Relaxed point defects in Cs3ReN3 (P21/c)

Each is one defect in a periodic cell, named by the atoms that it adds and removes. Nearby atoms may have rearranged, and its site needn't be the most stable one. Unless it was free, the lattice is the bulk crystal's, which may come from another functional.

One interstitial H atom (Cs24HN24Re8, charge +1), loosely relaxed in r2SCAN:
57
Lattice="8.1015 -7.397 -0.0246 8.1015 7.397 -0.0246 -1.0695 0 11.7845" pbc="T T T"
N 9.919 -1.603 0.467
N 1.808 -1.549 0.544
Re 9.228 -3.248 0.661
Re 9.214 4.202 0.722
Cs 13.239 -1.377 0.763
Cs 5.236 -1.338 0.814
N 7.251 -3.299 0.979
N 7.236 4.147 0.99
Cs 8.189 -6.683 1.849
Cs 8.297 0.711 1.844
N 10.145 -4.201 1.875
N 10.079 3.303 2.008
Cs 4.999 2.334 2.242
Cs 12.989 2.388 2.169
Cs 2.646 -1.298 3.546
Cs 10.782 -1.358 3.589
N 5.592 -0.453 3.907
N 13.692 -0.397 3.88
Cs 7.438 -2.985 3.968
Cs 7.411 4.361 3.994
N 8.476 0.427 4.857
N 0.342 0.537 4.929
Cs 10.548 2.335 5.038
Cs 2.498 2.409 5.007
Re 14.53 0.558 5.128
Re 6.496 0.45 5.164
N 5.713 -5.216 5.335
N 5.799 2.086 5.411
N 9.447 -2.158 6.339
N 9.231 5.343 6.329
Cs 4.428 -2.211 6.634
Re 8.707 -0.536 6.573
Re 0.467 -0.442 6.585
Cs 12.722 -2.363 6.685
N 6.734 -0.571 6.866
N 14.772 -0.388 6.898
Cs 7.469 -4.03 7.676
Cs 7.76 2.948 7.747
N 9.566 0.389 7.845
N 1.511 0.382 7.947
Cs 12.455 1.341 8.131
H 1.213 1.336 8.185
Cs 4.454 1.368 8.183
Cs 10.261 -2.434 9.493
Cs 2.129 -2.395 9.616
N 5.07 -3.287 9.781
N 5.1 4.09 9.78
Cs 6.926 -0.72 9.901
Cs 6.883 6.682 9.964
N 7.922 -4.195 10.702
N 7.964 3.249 10.774
Cs 9.984 1.292 10.935
Re 5.954 -4.227 11.03
Re 5.984 3.183 11.05
Cs 1.919 1.307 11.117
N 13.335 1.536 11.209
N 5.299 1.536 11.254

One interstitial H atom (Cs24HN24Re8, charge -1), loosely relaxed in r2SCAN:
57
Lattice="8.1015 -7.397 -0.0246 8.1015 7.397 -0.0246 -1.0695 0 11.7845" pbc="T T T"
N 1.803 -1.675 0.384
N 9.867 -1.407 0.436
Re 9.178 4.115 0.631
Re 9.155 -3.042 0.682
Cs 13.316 -1.244 0.792
N 7.174 -3.102 0.924
Cs 4.998 -1.237 0.85
N 7.213 4.167 0.944
Cs 8.368 -6.674 1.842
Cs 8.123 0.703 1.848
N 10.069 3.176 1.883
N 9.968 -3.859 2.041
H 3.073 0.664 2.124
Cs 13.05 2.424 2.19
Cs 4.905 2.612 2.247
Cs 2.692 -1.57 3.641
Cs 10.735 -1.286 3.581
N 13.645 -0.482 3.891
Cs 7.507 -3.039 4.014
N 5.599 -0.558 4.044
Cs 7.47 4.395 3.996
N 0.32 0.356 4.865
N 8.467 0.428 4.867
Cs 2.537 2.115 4.877
Re 14.557 0.454 5.121
Cs 10.571 2.326 5.05
Re 6.496 0.473 5.191
N 5.794 -5.281 5.339
N 5.78 2.12 5.346
N 9.365 -2.142 6.429
N 9.307 5.176 6.414
Cs 12.636 -2.406 6.609
Re 0.527 -0.569 6.613
Re 8.688 -0.493 6.619
Cs 4.666 -2.376 6.657
N 14.748 -0.484 6.86
N 6.711 -0.408 6.949
Cs 7.795 -4.457 7.724
Cs 7.675 2.971 7.724
N 9.608 0.456 7.834
N 1.429 0.354 7.854
Cs 12.507 1.344 8.124
Cs 4.282 1.359 8.113
Cs 2.147 -2.396 9.486
Cs 10.226 -2.322 9.525
N 5.075 -3.284 9.7
N 5.032 4.15 9.737
Cs 6.818 -0.641 9.925
Cs 6.919 6.699 9.899
N 7.858 3.147 10.705
N 7.925 -4.067 10.76
Cs 9.997 1.328 10.937
Re 5.949 -4.136 11.015
Re 5.88 3.204 11.004
Cs 1.891 1.402 11.075
N 5.129 1.59 11.222
N 13.384 1.608 11.236

One interstitial H atom (Cs24HN24Re8, atomic moments summing to 0.4 μB), loosely relaxed in r2SCAN:
57
Lattice="8.1015 -7.397 -0.0246 8.1015 7.397 -0.0246 -1.0695 0 11.7845" pbc="T T T"
N 1.809 -1.553 0.538
N 9.873 -1.526 0.511
Re 9.189 -3.175 0.688
Re 9.216 4.202 0.728
Cs 13.246 -1.363 0.754
Cs 5.174 -1.293 0.773
N 7.21 -3.252 0.996
N 7.237 4.147 1.018
Cs 8.247 -6.667 1.843
N 10.105 -4.121 1.905
Cs 8.254 0.719 1.857
N 10.098 3.289 1.995
Cs 13.023 2.376 2.195
Cs 4.908 2.344 2.252
Cs 2.655 -1.329 3.593
Cs 10.771 -1.342 3.596
N 13.699 -0.437 3.827
N 5.597 -0.431 3.874
Cs 7.423 -2.99 4.001
Cs 7.416 4.324 4.013
N 0.353 0.428 4.908
N 8.441 0.506 4.863
Cs 10.562 2.353 5.048
Re 14.551 0.478 5.103
Cs 2.437 2.351 5.118
Re 6.462 0.478 5.155
N 5.757 -5.28 5.343
N 5.733 2.099 5.404
N 9.412 -2.098 6.305
N 9.3 5.226 6.318
Re 0.491 -0.559 6.582
Re 8.678 -0.483 6.567
Cs 12.682 -2.432 6.691
Cs 4.497 -2.291 6.692
N 6.707 -0.53 6.86
N 14.775 -0.505 6.858
Cs 7.585 -4.175 7.7
Cs 7.725 2.975 7.744
N 9.546 0.425 7.851
N 1.451 0.285 7.979
H 1.581 1.337 8.002
Cs 12.481 1.297 8.115
Cs 4.47 1.295 8.212
Cs 10.257 -2.365 9.476
Cs 2.106 -2.379 9.571
N 5.034 -3.246 9.799
N 5.091 4.13 9.824
Cs 6.945 -0.71 9.905
Cs 6.912 6.706 9.94
N 7.899 -4.106 10.726
N 7.946 3.25 10.779
Cs 9.994 1.326 10.944
Re 5.93 -4.183 11.041
Cs 1.929 1.426 10.974
Re 5.972 3.198 11.073
N 13.346 1.564 11.211
N 5.272 1.554 11.274
